Relaxed structures: I4/mcm Ta2B(001) on Fm-3m SrO(100)

2 cells of Ta2B(001) on 5 of SrO(100), with [110] along [01-3]; the film is strained by −0.2% and −0.2% in the plane and +0.2% along its normal. The learned potential PET-MAD placed the film on the substrate, for up to three pairs of terminations. DFT then relaxed up to 6 Å on each side of the interface, with the rest of the substrate held and the rest of the film rigid, and the same atoms of each slab alone.

The interface (20 B, 35 O, 35 Sr and 40 Ta atoms), relaxed in r2SCAN+rVV10:
130
Lattice="3.6408 7.2816 0 -7.2816 3.6408 0 0 0 43.2" pbc="T T F"
Sr 0 0 7.314
Sr -3.641 3.641 7.314
Sr 0 3.641 7.314
Sr -3.641 7.282 7.314
Sr 0 7.282 7.314
O -1.821 1.816 7.385
O -5.462 5.457 7.385
O -1.822 5.457 7.385
O 1.819 5.457 7.385
O -1.822 9.098 7.385
O -0.001 0.001 9.866
Sr -1.82 1.822 9.864
O -3.642 3.642 9.866
O -0.001 3.642 9.866
Sr -5.461 5.463 9.864
Sr -1.82 5.463 9.864
Sr 1.821 5.463 9.864
O -3.642 7.283 9.866
O -0.001 7.283 9.866
Sr -1.82 9.104 9.864
Sr 0 0 12.446
O -1.82 1.82 12.446
Sr -3.641 3.641 12.446
Sr 0 3.641 12.446
O -5.461 5.461 12.446
O -1.82 5.461 12.446
O 1.82 5.461 12.446
Sr -3.641 7.282 12.446
Sr 0 7.282 12.446
O -1.82 9.102 12.446
O 0 0 15.02
Sr -1.82 1.82 15.02
O -3.641 3.641 15.02
O 0 3.641 15.02
Sr -5.461 5.461 15.02
Sr -1.82 5.461 15.02
Sr 1.82 5.461 15.02
O -3.641 7.282 15.02
O 0 7.282 15.02
Sr -1.82 9.102 15.02
Sr 0 0 17.595
O -1.82 1.82 17.595
Sr -3.641 3.641 17.595
Sr 0 3.641 17.595
O -5.461 5.461 17.595
O -1.82 5.461 17.595
O 1.82 5.461 17.595
Sr -3.641 7.282 17.595
Sr 0 7.282 17.595
O -1.82 9.102 17.595
Sr -1.819 1.82 20.051
O -3.683 3.682 20.167
O 0.042 3.684 20.167
Sr -5.465 5.457 20.184
Sr -1.814 5.455 20.184
Sr 1.817 5.467 20.184
O -0.039 7.238 20.167
O -3.639 7.281 20.196
Sr -1.813 9.106 20.184
O -3.596 10.881 20.167
O -1.817 1.82 22.307
Sr -3.638 7.281 22.724
Sr -0.062 0.103 22.776
Sr -3.573 3.538 22.776
Sr -0.1 3.576 22.777
Sr 0.106 7.346 22.776
O 1.818 5.326 23.034
O -5.323 5.455 23.034
O -1.811 5.597 23.033
O -1.953 9.107 23.034
Ta 1.884 5.234 25.174
Ta -5.23 5.52 25.175
Ta -1.875 5.689 25.175
Ta -2.044 9.042 25.175
Ta -0.414 0.286 25.741
Ta -0.281 3.223 25.741
Ta -3.218 3.356 25.741
Ta 0.29 7.7 25.741
B -3.636 7.282 26.096
B -5.457 3.641 26.668
B 0.004 5.461 26.668
B -1.816 1.82 26.977
Ta 1.572 3.974 27.86
Ta -3.97 5.208 27.86
Ta -1.563 6.948 27.86
Ta -3.303 9.355 27.86
Ta 0.352 1.52 27.988
Ta -3.984 2.121 27.987
Ta -1.515 3.988 27.987
Ta 1.524 6.934 27.988
B -1.816 1.82 29.063
B -5.457 3.641 29.154
B 0.005 5.461 29.155
B -3.636 7.282 29.203
Ta -0.306 0.295 30.366
Ta -3.326 3.346 30.366
Ta -0.29 3.331 30.367
Ta 2.121 5.153 30.366
Ta -5.148 5.758 30.366
Ta -2.113 5.77 30.366
Ta 0.299 7.592 30.366
Ta -2.124 8.805 30.366
B -1.816 1.821 31.538
B -5.457 3.64 31.541
B 0.004 5.461 31.541
B -3.636 7.282 31.538
Ta 0.302 1.506 32.794
Ta -3.933 2.135 32.794
Ta -1.503 3.939 32.793
Ta 1.528 3.955 32.794
Ta -3.952 5.165 32.794
Ta -1.519 6.968 32.794
Ta 1.51 6.985 32.794
Ta -3.323 9.4 32.793
B -1.815 1.819 34.042
B -5.455 3.642 34.042
B 0.006 5.463 34.042
B -3.635 7.28 34.042
Ta -0.286 0.328 35.239
Ta -3.344 3.316 35.237
Ta -0.32 3.349 35.234
Ta 2.117 5.137 35.237
Ta -5.13 5.754 35.241
Ta -2.107 5.789 35.239
Ta 0.332 7.574 35.241
Ta -2.14 8.81 35.234
B -1.814 1.822 35.875
B -5.455 3.639 35.875
B 0.006 5.46 35.875
B -3.634 7.283 35.875

The strained slab of I4/mcm Ta2B(001) alone (20 B and 40 Ta atoms), relaxed in r2SCAN+rVV10:
60
Lattice="3.6408 7.2816 0 -7.2816 3.6408 0 0 0 24" pbc="T T F"
Ta -0.299 0.296 6.83
Ta -3.333 3.343 6.829
Ta -0.292 3.337 6.829
Ta 2.128 5.163 6.829
Ta -5.16 5.763 6.83
Ta -2.119 5.757 6.83
Ta 0.302 7.584 6.83
Ta -2.113 8.798 6.829
B -1.816 1.819 7.978
B -5.457 3.64 7.987
B 0.005 5.46 7.987
B -3.636 7.281 7.978
Ta 0.3 1.501 9.233
Ta -3.931 2.138 9.233
Ta -1.497 3.934 9.233
Ta 1.53 3.958 9.233
Ta -3.954 5.165 9.233
Ta -1.521 6.962 9.233
Ta 1.507 6.986 9.233
Ta -3.318 9.396 9.233
B -1.816 1.819 10.425
B -5.456 3.639 10.417
B 0.005 5.46 10.417
B -3.636 7.28 10.425
Ta -0.3 0.299 11.66
Ta -3.332 3.34 11.66
Ta -0.295 3.335 11.66
Ta 2.13 5.16 11.66
Ta -5.157 5.764 11.66
Ta -2.12 5.76 11.66
Ta 0.305 7.585 11.66
Ta -2.116 8.796 11.66
B -1.815 1.819 12.832
B -5.457 3.639 12.835
B 0.004 5.459 12.835
B -3.636 7.28 12.832
Ta 0.302 1.505 14.087
Ta -3.933 2.133 14.087
Ta -1.502 3.938 14.087
Ta 1.528 3.954 14.087
Ta -3.951 5.163 14.087
Ta -1.518 6.966 14.087
Ta 1.51 6.984 14.087
Ta -3.322 9.399 14.087
B -1.814 1.817 15.336
B -5.454 3.641 15.336
B 0.007 5.461 15.336
B -3.635 7.279 15.336
Ta -0.286 0.326 16.532
Ta -3.344 3.315 16.53
Ta -0.319 3.347 16.527
Ta 2.117 5.135 16.53
Ta -5.129 5.752 16.534
Ta -2.107 5.787 16.532
Ta 0.332 7.573 16.534
Ta -2.139 8.809 16.527
B -1.814 1.82 17.168
B -5.455 3.638 17.169
B 0.006 5.459 17.169
B -3.634 7.281 17.168

The interface (20 B, 35 O, 35 Sr and 40 Ta atoms), relaxed in r2SCAN+rVV10:
130
Lattice="3.6408 7.2816 0 -7.2816 3.6408 0 0 0 43.2" pbc="T T F"
Sr 0 0 7.25
Sr -3.641 3.641 7.25
Sr 0 3.641 7.25
Sr -3.641 7.282 7.25
Sr 0 7.282 7.25
O -1.821 1.816 7.32
O -5.462 5.457 7.32
O -1.822 5.457 7.32
O 1.819 5.457 7.32
O -1.822 9.098 7.32
O -0.001 0.001 9.801
Sr -1.82 1.822 9.8
O -3.642 3.642 9.801
O -0.001 3.642 9.801
Sr -5.461 5.463 9.8
Sr -1.82 5.463 9.8
Sr 1.821 5.463 9.8
O -3.642 7.283 9.801
O -0.001 7.283 9.801
Sr -1.82 9.104 9.8
Sr 0 0 12.381
O -1.82 1.82 12.381
Sr -3.641 3.641 12.381
Sr 0 3.641 12.381
O -5.461 5.461 12.381
O -1.82 5.461 12.381
O 1.82 5.461 12.381
Sr -3.641 7.282 12.381
Sr 0 7.282 12.381
O -1.82 9.102 12.381
O 0 0 14.955
Sr -1.82 1.82 14.955
O -3.641 3.641 14.955
O 0 3.641 14.955
Sr -5.461 5.461 14.955
Sr -1.82 5.461 14.955
Sr 1.82 5.461 14.955
O -3.641 7.282 14.955
O 0 7.282 14.955
Sr -1.82 9.102 14.955
Sr 0 0 17.53
O -1.82 1.82 17.53
Sr -3.641 3.641 17.53
Sr 0 3.641 17.53
O -5.461 5.461 17.53
O -1.82 5.461 17.53
O 1.82 5.461 17.53
Sr -3.641 7.282 17.53
Sr 0 7.282 17.53
O -1.82 9.102 17.53
O -7.281 3.64 20.04
Sr -1.82 5.461 19.998
Sr -1.83 1.831 20.122
O -3.681 3.6 20.115
O 0.041 3.599 20.115
Sr -5.449 5.471 20.122
Sr 1.81 5.45 20.122
O -3.68 7.322 20.115
O 0.042 7.322 20.115
Sr -1.809 9.09 20.122
O -1.819 5.46 22.252
Sr -7.28 3.64 22.541
Sr -3.527 3.7 22.752
Sr -0.058 3.751 22.752
Sr -3.58 7.169 22.753
Sr -0.11 7.221 22.753
O -1.858 1.719 22.987
O 1.923 5.421 22.988
O -5.56 5.499 22.987
O -1.779 9.201 22.988
B -7.279 3.639 24.981
B -1.818 5.46 24.96
Ta -1.676 1.495 25.148
Ta -5.783 5.318 25.148
Ta 2.147 5.601 25.148
Ta -1.959 9.425 25.147
Ta -0.376 3.89 25.746
Ta -3.387 4.018 25.746
Ta -0.248 6.902 25.746
Ta -3.26 7.029 25.746
B -7.279 3.64 26.677
B -3.638 1.819 26.767
B -1.818 5.46 26.837
B -5.459 7.28 26.767
Ta 0.331 2.087 27.925
Ta -5.191 3.311 27.925
Ta 1.555 7.609 27.925
Ta -3.966 8.833 27.926
Ta -2.09 3.315 27.986
Ta 0.327 5.188 27.986
Ta -3.963 5.731 27.985
Ta -1.546 7.605 27.986
B -3.638 1.819 29.125
B -5.459 7.28 29.124
B -1.818 5.46 29.184
B -7.279 3.639 29.317
Ta -1.515 1.514 30.387
Ta -3.334 3.942 30.387
Ta -0.3 3.944 30.387
Ta -5.763 5.157 30.387
Ta 2.128 5.762 30.387
Ta -3.335 6.976 30.387
Ta -0.302 6.977 30.387
Ta -2.121 9.405 30.387
B -7.28 3.64 31.529
B -1.819 5.46 31.529
B -3.639 1.82 31.647
B -5.459 7.281 31.647
Ta 0.319 2.102 32.832
Ta -5.177 3.325 32.832
Ta -2.132 3.359 32.832
Ta 0.284 5.145 32.832
Ta -3.922 5.776 32.833
Ta -1.501 7.563 32.832
Ta 1.54 7.596 32.833
Ta -3.953 8.82 32.832
B -3.639 1.82 33.99
B -5.46 7.281 33.99
B 0.002 0.003 34.109
B -1.819 5.464 34.109
Ta -1.538 1.509 35.253
Ta -3.327 3.923 35.251
Ta -0.276 3.952 35.251
Ta -5.772 5.184 35.256
Ta 2.134 5.743 35.251
Ta -3.358 6.97 35.253
Ta -0.311 7.004 35.256
Ta -2.096 9.414 35.251
B -7.279 3.64 35.888
B -1.818 5.461 35.888

The strained slab of I4/mcm Ta2B(001) alone (20 B and 40 Ta atoms), relaxed in r2SCAN+rVV10:
60
Lattice="3.6408 7.2816 0 -7.2816 3.6408 0 0 0 25.6" pbc="T T F"
B -7.278 3.638 7.276
B -1.817 5.459 7.276
Ta -1.548 1.502 7.957
Ta -3.321 3.907 7.957
Ta -0.264 3.954 7.957
Ta -5.773 5.19 7.957
Ta 2.14 5.727 7.957
Ta -3.368 6.963 7.957
Ta -0.312 7.011 7.957
Ta -2.085 9.415 7.957
B -7.278 3.638 9.068
B -1.817 5.459 9.068
B -3.637 1.818 9.288
B -5.457 7.279 9.288
Ta 0.296 2.086 10.386
Ta -5.19 3.346 10.386
Ta -2.109 3.37 10.386
Ta 0.271 5.167 10.386
Ta -3.905 5.751 10.386
Ta -1.525 7.547 10.386
Ta 1.556 7.571 10.386
Ta -3.929 8.832 10.386
B -3.637 1.818 11.445
B -5.457 7.279 11.445
B -7.278 3.638 11.69
B -1.817 5.458 11.69
Ta -1.514 1.513 12.804
Ta -3.333 3.941 12.804
Ta -0.299 3.943 12.804
Ta -5.762 5.155 12.804
Ta 2.129 5.761 12.804
Ta -3.334 6.974 12.804
Ta -0.301 6.976 12.804
Ta -2.12 9.404 12.804
B -1.818 5.459 13.946
B -3.638 10.92 13.946
B -3.638 1.819 14.064
B -5.458 7.28 14.064
Ta 0.32 2.101 15.249
Ta -5.176 3.323 15.249
Ta -2.131 3.358 15.249
Ta 0.285 5.144 15.249
Ta -3.921 5.775 15.25
Ta -1.501 7.562 15.249
Ta 1.541 7.595 15.25
Ta -3.952 8.819 15.249
B -3.638 1.819 16.407
B -5.459 7.28 16.407
B -7.279 3.642 16.526
B -1.818 5.463 16.526
Ta -1.536 1.508 17.67
Ta -3.326 3.922 17.667
Ta -0.275 3.951 17.668
Ta -5.771 5.182 17.673
Ta 2.135 5.742 17.667
Ta -3.357 6.969 17.67
Ta -0.31 7.003 17.673
Ta -2.095 9.412 17.668
B -7.278 3.639 18.305
B -1.817 5.459 18.305

The interface (20 B, 35 O, 35 Sr and 40 Ta atoms), relaxed in r2SCAN+rVV10:
130
Lattice="3.6408 7.2816 0 -7.2816 3.6408 0 0 0 43.2" pbc="T T F"
Sr 0 0 7.387
Sr -3.641 3.641 7.387
Sr 0 3.641 7.387
Sr -3.641 7.282 7.387
Sr 0 7.282 7.387
O -1.821 1.816 7.457
O -5.462 5.457 7.457
O -1.822 5.457 7.457
O 1.819 5.457 7.457
O -1.822 9.098 7.457
O -0.001 0.001 9.938
Sr -1.82 1.822 9.937
O -3.642 3.642 9.938
O -0.001 3.642 9.938
Sr -5.461 5.463 9.937
Sr -1.82 5.463 9.937
Sr 1.821 5.463 9.937
O -3.642 7.283 9.938
O -0.001 7.283 9.938
Sr -1.82 9.104 9.937
Sr 0 0 12.518
O -1.82 1.82 12.518
Sr -3.641 3.641 12.518
Sr 0 3.641 12.518
O -5.461 5.461 12.518
O -1.82 5.461 12.518
O 1.82 5.461 12.518
Sr -3.641 7.282 12.518
Sr 0 7.282 12.518
O -1.82 9.102 12.518
O 0 0 15.092
Sr -1.82 1.82 15.092
O -3.641 3.641 15.092
O 0 3.641 15.092
Sr -5.461 5.461 15.092
Sr -1.82 5.461 15.092
Sr 1.82 5.461 15.092
O -3.641 7.282 15.092
O 0 7.282 15.092
Sr -1.82 9.102 15.092
Sr 0 0 17.667
O -1.82 1.82 17.667
Sr -3.641 3.641 17.667
Sr 0 3.641 17.667
O -5.461 5.461 17.667
O -1.82 5.461 17.667
O 1.82 5.461 17.667
Sr -3.641 7.282 17.667
Sr 0 7.282 17.667
O -1.82 9.102 17.667
O -0.034 0.044 20.242
Sr -1.82 1.806 20.208
O -3.56 3.637 20.239
Sr -5.461 5.465 20.221
Sr -1.81 5.459 20.213
Sr 1.835 5.471 20.22
O -3.588 7.238 20.245
Sr -1.833 9.091 20.227
O -0.071 3.626 20.302
O -0.004 7.278 20.281
O -5.423 5.453 22.585
O 1.835 5.489 22.555
O -1.803 9.078 22.598
Sr -3.793 3.643 22.82
Sr 0.235 3.614 22.934
Sr -3.672 7.387 22.924
Sr -0.007 7.254 22.982
Sr -3.587 10.85 22.958
O -1.771 5.285 23.425
O -1.915 1.886 23.474
Ta -1.893 2.134 25.425
Ta -1.907 5.222 25.386
B 0.295 1.854 25.523
B -3.503 3.671 25.476
B 2.047 5.503 25.494
B -1.571 7.38 25.538
Ta -4.901 5.213 26.143
Ta 0.528 3.985 26.217
Ta 0.553 7.012 26.243
Ta -3.699 7.641 26.216
Ta -1.296 9.452 26.176
Ta -3.713 10.649 26.247
B -3.349 3.674 27.241
B 0.292 1.847 27.36
B 2.059 5.489 27.396
B -1.562 7.351 27.384
Ta -1.287 3.35 28.47
Ta -3.053 5.756 28.482
Ta -5.476 3.986 28.567
Ta -0.076 5.766 28.557
Ta -5.488 6.992 28.57
Ta 2.359 7.628 28.564
Ta -3.085 8.843 28.581
Ta -0.046 8.861 28.555
B 0.245 1.861 29.802
B 2.062 5.502 29.763
B -1.568 7.316 29.787
B -3.374 3.678 29.888
Ta -1.872 2.166 30.976
Ta 0.556 3.984 30.976
Ta -4.907 5.197 30.976
Ta -1.873 5.199 30.976
Ta 0.554 7.018 30.976
Ta -3.692 7.627 30.976
Ta -1.264 9.445 30.976
Ta -3.694 10.66 30.976
B 0.253 1.86 32.184
B -3.388 3.681 32.179
B 2.073 5.501 32.179
B -1.567 7.321 32.184
Ta -1.278 3.353 33.414
Ta -5.497 4.01 33.416
Ta -3.061 5.794 33.414
Ta -0.036 5.83 33.416
Ta -5.538 7.032 33.415
Ta 2.401 7.614 33.414
Ta -3.098 8.814 33.414
Ta -0.077 8.853 33.415
B 0.256 1.86 34.647
B -1.565 7.322 34.647
B -3.385 3.681 34.657
B 2.077 5.501 34.657
Ta -1.864 2.163 35.792
Ta 0.552 3.983 35.792
Ta -4.908 5.199 35.793
Ta -1.871 5.204 35.791
Ta 0.553 7.019 35.793
Ta -3.685 7.625 35.792
Ta -1.268 9.444 35.792
Ta -3.692 10.666 35.791

The strained slab of I4/mcm Ta2B(001) alone (20 B and 40 Ta atoms), relaxed in r2SCAN+rVV10:
60
Lattice="3.6408 7.2816 0 -7.2816 3.6408 0 0 0 24" pbc="T T F"
B 0.261 1.852 6.835
B -3.38 3.672 6.835
B 2.081 5.493 6.835
B -1.56 7.313 6.835
Ta -1.853 2.174 7.503
Ta 0.583 3.966 7.503
Ta -4.907 5.17 7.504
Ta -1.882 5.199 7.503
Ta 0.555 6.991 7.504
Ta -3.674 7.635 7.503
Ta -1.237 9.427 7.503
Ta -3.702 10.66 7.503
B 0.261 1.852 8.698
B -3.38 3.672 8.697
B 2.081 5.492 8.697
B -1.56 7.313 8.698
Ta -1.254 3.374 9.932
Ta -5.506 3.97 9.932
Ta -3.082 5.798 9.932
Ta -0.045 5.79 9.932
Ta -5.498 7.007 9.932
Ta 2.379 7.619 9.932
Ta -3.074 8.835 9.932
Ta -0.037 8.827 9.932
B 0.261 1.851 11.16
B -3.38 3.672 11.163
B 2.081 5.492 11.163
B -1.559 7.313 11.16
Ta -1.863 2.156 12.354
Ta 0.565 3.975 12.354
Ta -4.898 5.188 12.354
Ta -1.864 5.19 12.354
Ta 0.564 7.008 12.354
Ta -3.683 7.617 12.354
Ta -1.255 9.436 12.354
Ta -3.685 10.651 12.354
B 0.262 1.85 13.562
B -3.379 3.671 13.557
B 2.082 5.492 13.557
B -1.558 7.311 13.562
Ta -1.268 3.344 14.792
Ta -5.488 4 14.794
Ta -3.051 5.784 14.792
Ta -0.027 5.821 14.794
Ta -5.529 7.023 14.793
Ta 2.41 7.605 14.792
Ta -3.089 8.805 14.792
Ta -0.068 8.843 14.793
B 0.265 1.851 16.024
B -3.375 3.671 16.034
B 2.086 5.491 16.034
B -1.555 7.312 16.024
Ta -1.855 2.154 17.17
Ta 0.561 3.974 17.17
Ta -4.899 5.189 17.171
Ta -1.862 5.195 17.169
Ta 0.562 7.01 17.171
Ta -3.676 7.615 17.17
Ta -1.259 9.435 17.17
Ta -3.683 10.656 17.169
